Relaxed structures: R-3m RbYS2(11-20) on Pm-3m SrTiO3(100)

2 cells of RbYS2(11-20) on 7 of SrTiO3(100), with [2-201] along [012]; the film is strained by +2.3% and −2.5% in the plane and +0.6% along its normal. The learned potential PET-MAD placed the film on the substrate, for up to three pairs of terminations. DFT then relaxed up to 6 Å on each side of the interface, with the rest of the substrate held and the rest of the film rigid, and the same atoms of each slab alone.

The interface (105 O, 18 Rb, 36 S, 35 Sr, 35 Ti and 18 Y atoms), relaxed in r2SCAN+rVV10:
247
Lattice="3.902 7.804 0 -11.7059 3.902 0 0 0 50.4" pbc="T T F"
O -1.954 1.948 6.937
O -9.758 5.85 6.937
O -5.856 5.85 6.937
O -1.954 5.85 6.937
O 1.948 5.85 6.937
O -5.856 9.752 6.937
O -1.954 9.752 6.937
Sr -11.702 3.904 7.145
Sr -7.8 3.904 7.145
Sr -3.898 3.904 7.145
Sr 0.004 3.904 7.145
Sr -7.8 7.806 7.145
Sr -3.898 7.806 7.145
Sr 0.004 7.806 7.145
Ti -5.852 1.952 8.837
Ti -1.95 1.952 8.837
Ti -9.754 5.854 8.837
Ti -5.852 5.854 8.837
Ti -1.95 5.854 8.837
Ti 1.952 5.854 8.837
Ti -5.852 9.756 8.837
O -3.903 1.949 8.883
O -0.001 1.949 8.883
O -9.756 3.9 8.882
O -5.854 3.9 8.882
O -1.952 3.9 8.882
O 1.95 3.9 8.882
O -7.805 5.851 8.883
O -3.903 5.851 8.883
O -0.001 5.851 8.883
O -5.854 7.802 8.882
O -1.952 7.802 8.882
O 1.95 7.802 8.882
O -7.805 9.753 8.883
O -3.903 9.753 8.883
O -1.952 1.949 10.848
O -9.756 5.851 10.848
O -5.854 5.851 10.848
O -1.952 5.851 10.848
O 1.95 5.851 10.848
O -5.854 9.753 10.848
O -1.952 9.753 10.848
Sr -11.704 3.903 10.891
Sr -7.802 3.903 10.891
Sr -3.9 3.903 10.891
Sr 0.002 3.903 10.891
Sr -7.802 7.805 10.891
Sr -3.9 7.805 10.891
Sr 0.002 7.805 10.891
Ti -5.853 1.951 12.783
O -3.902 1.951 12.783
Ti -1.951 1.951 12.783
O 0 1.951 12.783
O -9.755 3.902 12.783
O -5.853 3.902 12.783
O -1.951 3.902 12.783
O 1.951 3.902 12.783
Ti -9.755 5.853 12.783
O -7.804 5.853 12.783
Ti -5.853 5.853 12.783
O -3.902 5.853 12.783
Ti -1.951 5.853 12.783
O 0 5.853 12.783
Ti 1.951 5.853 12.783
O -5.853 7.804 12.783
O -1.951 7.804 12.783
O 1.951 7.804 12.783
O -7.804 9.755 12.783
Ti -5.853 9.755 12.783
O -3.902 9.755 12.783
Sr 0 0 14.734
O -5.853 1.951 14.734
O -1.951 1.951 14.734
Sr -7.804 3.902 14.734
Sr -3.902 3.902 14.734
Sr 0 3.902 14.734
O -9.755 5.853 14.734
O -5.853 5.853 14.734
O -1.951 5.853 14.734
O 1.951 5.853 14.734
Sr -7.804 7.804 14.734
Sr -3.902 7.804 14.734
Sr 0 7.804 14.734
O -5.853 9.755 14.734
Ti -5.853 1.951 16.685
O -3.902 1.951 16.685
Ti -1.951 1.951 16.685
O 0 1.951 16.685
O -9.755 3.902 16.685
O -5.853 3.902 16.685
O -1.951 3.902 16.685
O 1.951 3.902 16.685
Ti -9.755 5.853 16.685
O -7.804 5.853 16.685
Ti -5.853 5.853 16.685
O -3.902 5.853 16.685
Ti -1.951 5.853 16.685
O 0 5.853 16.685
Ti 1.951 5.853 16.685
O -5.853 7.804 16.685
O -1.951 7.804 16.685
O 1.951 7.804 16.685
O -7.804 9.755 16.685
Ti -5.853 9.755 16.685
O -3.902 9.755 16.685
Sr 0 0 18.636
O -5.853 1.951 18.636
O -1.951 1.951 18.636
Sr -7.804 3.902 18.636
Sr -3.902 3.902 18.636
Sr 0 3.902 18.636
O -9.755 5.853 18.636
O -5.853 5.853 18.636
O -1.951 5.853 18.636
O 1.951 5.853 18.636
Sr -7.804 7.804 18.636
Sr -3.902 7.804 18.636
Sr 0 7.804 18.636
O -5.853 9.755 18.636
O -3.892 1.964 20.477
O -5.862 3.891 20.547
O 1.936 3.912 20.535
Ti -9.78 5.83 20.526
Ti -1.994 5.841 20.522
O -3.894 5.855 20.48
Ti -1.952 9.752 20.52
Ti -1.979 1.915 20.628
O 0.007 1.942 20.626
O -9.719 3.92 20.583
O -1.915 3.926 20.566
Ti -5.876 5.842 20.627
Ti 1.945 5.81 20.622
O -7.786 5.88 20.593
O -5.837 7.82 20.624
O -1.937 7.81 20.576
O 1.956 7.798 20.636
Ti -5.883 9.743 20.631
O -7.798 9.765 20.567
O 0.003 5.872 20.696
O -3.878 9.75 20.669
O -5.602 1.988 22.497
O -2.122 2.033 22.543
Sr -3.911 3.896 22.454
Sr -0.094 3.862 22.537
O -5.702 5.769 22.536
O -9.682 5.949 22.469
O -2.203 5.857 22.511
Sr -3.944 7.813 22.518
Sr 0.037 7.775 22.539
Sr -7.817 3.916 22.575
O 2.082 5.769 22.623
Sr -7.787 7.83 22.64
O -5.932 9.803 22.578
Sr -7.838 11.584 22.675
O 0.007 1.973 24.209
Ti -9.849 5.816 24.238
Ti -2.049 5.837 24.306
O -0.065 5.797 24.304
O -7.758 5.89 24.339
O -5.768 7.76 24.262
O -1.896 7.844 24.322
O 1.939 7.844 24.297
Ti -1.921 9.742 24.278
O -3.78 9.835 24.268
O -5.568 3.899 24.468
O -9.702 4.016 24.495
O -2.147 3.975 24.453
Ti -1.951 1.827 24.577
Ti 1.73 5.763 24.583
Ti -5.978 5.853 24.597
Ti -5.737 9.607 24.583
O -9.731 7.82 24.661
O -7.61 9.765 24.91
O -3.913 1.981 24.952
O -3.755 5.893 25.038
Y -3.836 3.912 26.239
S -1.384 2.493 26.846
S -6.249 5.265 26.936
S 1.468 6.585 26.945
S -5.181 9.027 26.936
Rb -1.732 7.747 27.026
Rb -9.471 5.766 27.125
Y -7.718 9.764 27.156
S -4.414 2.184 28.801
Rb 0.028 4.637 28.849
S -3.175 5.624 28.803
Y -1.999 0.896 28.897
Rb -7.586 3.061 28.918
Y -5.578 6.927 28.909
S -11.089 3.79 28.996
S -8.201 7.925 29.004
S -1.31 2.668 30.912
Y -3.796 3.906 30.865
S -6.286 5.138 30.911
Rb -1.834 7.794 30.922
Rb -9.651 5.856 31.009
S 1.438 6.942 30.956
S -5.131 8.666 30.974
Y -7.703 9.758 31.003
Y -1.846 0.975 32.98
S -4.385 2.137 32.98
Rb -7.701 2.928 32.98
S -11.017 3.718 32.98
Rb 0.103 4.879 32.98
S -3.213 5.669 32.98
Y -5.748 6.828 32.98
S -8.287 7.99 32.98
S -1.262 2.743 35.017
Y -3.797 3.901 35.016
S -6.335 5.064 35.017
Rb -9.652 5.854 35.017
S 1.468 7.015 35.017
Rb -1.848 7.806 35.017
S -5.164 8.595 35.017
Y -7.699 9.754 35.016
Y -1.846 0.975 37.053
S -4.385 2.137 37.053
Rb -7.701 2.928 37.053
S -11.017 3.718 37.053
Rb 0.103 4.879 37.053
S -3.213 5.669 37.053
Y -5.748 6.828 37.053
S -8.287 7.99 37.053
Y -3.798 3.902 39.027
Y -7.699 9.755 39.027
S -1.295 2.741 39.105
S -6.302 5.065 39.105
Rb -9.647 5.851 39.053
S 1.502 7.016 39.105
Rb -1.843 7.802 39.053
S -5.197 8.594 39.105
S -4.426 2.039 41.09
S -10.975 3.817 41.086
S -3.171 5.768 41.086
S -8.329 7.892 41.09
Rb -7.699 2.928 41.221
Rb 0.105 4.879 41.221
Y -1.845 0.977 41.274
Y -5.747 6.83 41.274
Y -3.794 3.902 42.782
Y -7.696 9.755 42.782
S -1.442 2.857 43.21
S -6.146 4.947 43.208
S 1.658 6.898 43.208
S -5.344 8.71 43.21
Rb -9.654 5.851 43.479
Rb -1.85 7.802 43.479

The strained slab of R-3m RbYS2(11-20) alone (18 Rb, 36 S and 18 Y atoms), relaxed in r2SCAN+rVV10:
72
Lattice="3.902 7.804 0 -11.7059 3.902 0 0 0 30.24" pbc="T T F"
Rb -9.65 5.85 6.657
Rb -1.864 7.809 6.651
S -1.444 2.85 6.938
S -6.144 4.947 6.938
S 1.662 6.896 6.937
S -5.341 8.705 6.94
Y -3.794 3.898 7.363
Y -7.694 9.751 7.362
Y -1.844 0.971 8.868
Rb -7.698 2.928 8.928
Rb 0.11 4.872 8.923
Y -5.743 6.825 8.871
S -4.424 2.043 9.059
S -10.969 3.802 9.059
S -3.164 5.753 9.06
S -8.324 7.896 9.058
S -1.284 2.732 11.038
S -6.302 5.064 11.039
S 1.501 7.014 11.038
S -5.186 8.586 11.039
Y -3.792 3.897 11.12
Rb -9.644 5.848 11.094
Rb -1.841 7.801 11.098
Y -7.696 9.751 11.121
Y -1.841 0.97 13.088
S -4.38 2.132 13.088
Rb -7.696 2.923 13.088
S -11.012 3.713 13.088
Rb 0.108 4.874 13.088
S -3.208 5.664 13.088
Y -5.743 6.823 13.088
S -8.281 7.986 13.088
S -1.257 2.738 15.125
Y -3.792 3.897 15.124
S -6.33 5.059 15.125
Rb -9.647 5.85 15.125
S 1.474 7.01 15.125
Rb -1.843 7.801 15.125
S -5.159 8.591 15.125
Y -7.694 9.75 15.124
Y -1.841 0.97 17.161
S -4.38 2.132 17.161
Rb -7.696 2.923 17.161
S -11.012 3.713 17.161
Rb 0.108 4.874 17.161
S -3.208 5.664 17.161
Y -5.743 6.823 17.161
S -8.281 7.986 17.161
Y -3.792 3.897 19.135
Y -7.694 9.751 19.135
S -1.29 2.736 19.213
S -6.297 5.06 19.213
Rb -9.642 5.847 19.161
S 1.507 7.011 19.213
Rb -1.838 7.798 19.161
S -5.192 8.589 19.213
S -4.421 2.035 21.198
S -10.97 3.812 21.194
S -3.166 5.763 21.194
S -8.323 7.888 21.198
Rb -7.694 2.923 21.329
Rb 0.11 4.874 21.329
Y -1.84 0.972 21.382
Y -5.742 6.825 21.382
Y -3.789 3.897 22.89
Y -7.691 9.75 22.89
S -1.437 2.853 23.318
S -6.141 4.942 23.316
S 1.663 6.893 23.316
S -5.339 8.706 23.318
Rb -9.649 5.846 23.587
Rb -1.845 7.797 23.587

The interface (105 O, 18 Rb, 36 S, 35 Sr, 35 Ti and 18 Y atoms), relaxed in r2SCAN+rVV10:
247
Lattice="3.902 7.804 0 -11.7059 3.902 0 0 0 50.4" pbc="T T F"
O -3.856 1.979 6.865
O 0.046 1.979 6.865
O -9.717 3.936 6.859
O -5.815 3.936 6.859
O -1.913 3.936 6.859
O -7.758 5.881 6.865
O -3.856 5.881 6.865
O 0.046 5.881 6.865
O -9.717 7.838 6.859
O -5.815 7.838 6.859
O -1.913 7.838 6.859
O 1.989 7.838 6.859
O -7.758 9.783 6.865
O -3.856 9.783 6.865
Ti -2.012 1.905 6.953
Ti -9.816 5.807 6.953
Ti -5.914 5.807 6.953
Ti -2.012 5.807 6.953
Ti 1.89 5.807 6.953
Ti -5.914 9.709 6.953
Ti -2.012 9.709 6.953
Sr -7.839 3.886 8.693
Sr -3.937 3.886 8.693
Sr -0.035 3.886 8.693
Sr -7.839 7.788 8.693
Sr -3.937 7.788 8.693
Sr -0.035 7.788 8.693
Sr 3.867 7.788 8.693
O -5.834 1.957 8.793
O -1.932 1.957 8.793
O -9.736 5.859 8.793
O -5.834 5.859 8.793
O -1.932 5.859 8.793
O 1.969 5.859 8.793
O -5.834 9.761 8.793
O -3.88 1.952 10.744
O 0.022 1.952 10.744
O -9.727 3.902 10.744
O -5.825 3.902 10.744
O -1.923 3.902 10.744
O -7.782 5.854 10.744
O -3.88 5.854 10.744
O 0.022 5.854 10.744
O -9.727 7.804 10.744
O -5.825 7.804 10.744
O -1.923 7.804 10.744
O 1.979 7.804 10.744
O -7.782 9.755 10.744
O -3.88 9.755 10.744
Ti -1.994 1.948 10.761
Ti -9.798 5.85 10.761
Ti -5.896 5.85 10.761
Ti -1.994 5.85 10.761
Ti 1.908 5.85 10.761
Ti -5.896 9.752 10.761
Ti -1.994 9.752 10.761
Sr 0 0 12.683
O -5.853 1.951 12.683
O -1.951 1.951 12.683
Sr -7.804 3.902 12.683
Sr -3.902 3.902 12.683
Sr 0 3.902 12.683
O -9.755 5.853 12.683
O -5.853 5.853 12.683
O -1.951 5.853 12.683
O 1.951 5.853 12.683
Sr -7.804 7.804 12.683
Sr -3.902 7.804 12.683
Sr 0 7.804 12.683
O -5.853 9.755 12.683
Ti -5.853 1.951 14.634
O -3.902 1.951 14.634
Ti -1.951 1.951 14.634
O 0 1.951 14.634
O -9.755 3.902 14.634
O -5.853 3.902 14.634
O -1.951 3.902 14.634
O 1.951 3.902 14.634
Ti -9.755 5.853 14.634
O -7.804 5.853 14.634
Ti -5.853 5.853 14.634
O -3.902 5.853 14.634
Ti -1.951 5.853 14.634
O 0 5.853 14.634
Ti 1.951 5.853 14.634
O -5.853 7.804 14.634
O -1.951 7.804 14.634
O 1.951 7.804 14.634
O -7.804 9.755 14.634
Ti -5.853 9.755 14.634
O -3.902 9.755 14.634
Sr 0 0 16.585
O -5.853 1.951 16.585
O -1.951 1.951 16.585
Sr -7.804 3.902 16.585
Sr -3.902 3.902 16.585
Sr 0 3.902 16.585
O -9.755 5.853 16.585
O -5.853 5.853 16.585
O -1.951 5.853 16.585
O 1.951 5.853 16.585
Sr -7.804 7.804 16.585
Sr -3.902 7.804 16.585
Sr 0 7.804 16.585
O -5.853 9.755 16.585
Ti -5.853 1.951 18.536
O -3.902 1.951 18.536
Ti -1.951 1.951 18.536
O 0 1.951 18.536
O -9.755 3.902 18.536
O -5.853 3.902 18.536
O -1.951 3.902 18.536
O 1.951 3.902 18.536
Ti -9.755 5.853 18.536
O -7.804 5.853 18.536
Ti -5.853 5.853 18.536
O -3.902 5.853 18.536
Ti -1.951 5.853 18.536
O 0 5.853 18.536
Ti 1.951 5.853 18.536
O -5.853 7.804 18.536
O -1.951 7.804 18.536
O 1.951 7.804 18.536
O -7.804 9.755 18.536
Ti -5.853 9.755 18.536
O -3.902 9.755 18.536
O 1.951 5.853 20.437
Sr -7.834 7.764 20.435
Sr 0.031 7.845 20.434
Sr -0.028 0.065 20.458
O -1.892 1.994 20.452
Sr 0.028 3.84 20.457
Sr -7.756 3.939 20.457
Sr -3.949 3.867 20.457
O -9.813 5.811 20.452
O -5.757 5.89 20.482
O -2.048 5.865 20.537
Sr -3.901 7.804 20.475
O -5.756 9.741 20.537
O -2.047 9.719 20.481
O -3.906 1.931 22.222
O -7.799 5.87 22.224
Ti -1.97 5.838 22.377
O -0.035 5.839 22.39
Ti 1.952 5.855 22.42
O -9.737 7.799 22.358
O 1.935 7.809 22.357
O -7.769 9.768 22.391
Ti -5.833 9.773 22.377
Ti -1.987 1.965 22.515
O -0.001 1.953 22.522
O -9.721 3.874 22.497
O -5.851 3.901 22.461
O -1.988 3.931 22.5
Ti -9.717 5.843 22.515
Ti -5.807 1.938 22.559
Ti -5.897 5.872 22.562
O -1.959 7.751 22.568
O -5.846 7.857 22.573
O -3.885 5.872 22.704
O -3.92 9.738 22.701
Sr 0.044 7.668 24.138
Sr -7.849 7.945 24.142
Sr 0.107 3.904 24.239
Sr 3.796 7.807 24.239
O -2.201 1.926 24.343
Sr -7.792 3.873 24.279
Sr -3.919 3.936 24.283
O -9.507 5.878 24.342
O 1.951 5.854 24.253
O -5.502 1.94 24.357
O -6.204 5.857 24.36
Sr -3.892 7.809 24.525
O -1.641 5.694 24.909
O -6.161 9.924 24.912
Rb -3.96 1.358 26.992
Y -1.744 5.158 27.042
S -4.333 5.911 26.954
Rb -7.716 6.45 26.995
S -3.461 9.715 26.953
Y -6.051 10.465 27.042
S 0.623 3.833 27.071
S 3.29 7.891 27.073
Y 0.007 1.96 28.902
S -2.483 3.227 28.94
S -9.211 4.593 28.941
Y -3.895 7.814 28.917
Rb -5.845 3.908 29.001
Rb 1.957 5.861 29.042
S -1.284 6.864 28.988
S -6.508 8.76 28.989
S -0.566 0.2 31.037
S 0.578 3.72 31.037
Y -1.917 4.9 31.034
S -4.446 6.052 31.002
Rb -7.842 6.774 31.041
Rb 0.052 8.85 31.041
S -3.346 9.573 31.003
Y -5.876 10.725 31.034
Y 0.007 1.959 33.049
S -2.531 3.121 33.049
Rb -5.848 3.912 33.049
S -9.164 4.702 33.049
Rb 1.956 5.863 33.049
S -1.36 6.653 33.049
Y -3.895 7.811 33.049
S -6.434 8.974 33.049
S -0.581 0.195 35.085
S 0.591 3.726 35.086
Y -1.944 4.885 35.085
S -4.482 6.048 35.085
Rb -7.799 6.838 35.085
Rb 0.005 8.789 35.085
S -3.311 9.579 35.086
Y -5.846 10.738 35.085
Y 0.007 1.959 37.122
S -2.531 3.121 37.122
Rb -5.848 3.912 37.122
S -9.164 4.702 37.122
Rb 1.956 5.863 37.122
S -1.36 6.653 37.122
Y -3.895 7.811 37.122
S -6.434 8.974 37.122
Y -1.945 4.886 39.095
Rb -7.794 6.835 39.122
Rb 0.01 8.786 39.122
Y -5.846 10.739 39.095
S -0.547 0.196 39.174
S 0.558 3.725 39.174
S -4.449 6.049 39.174
S -3.344 9.578 39.174
S -2.573 3.023 41.159
S -9.122 4.8 41.155
S -1.318 6.751 41.155
S -6.475 8.876 41.159
Y 0.008 1.961 41.343
Rb -5.846 3.912 41.29
Rb 1.958 5.862 41.29
Y -3.894 7.814 41.343
Y -1.941 4.886 42.851
Y -5.843 10.739 42.851
S 0.411 3.841 43.279
S -4.293 5.931 43.277
S 3.511 7.882 43.277
S -3.491 9.694 43.279
Rb -7.801 6.835 43.548
Rb 0.003 8.786 43.548
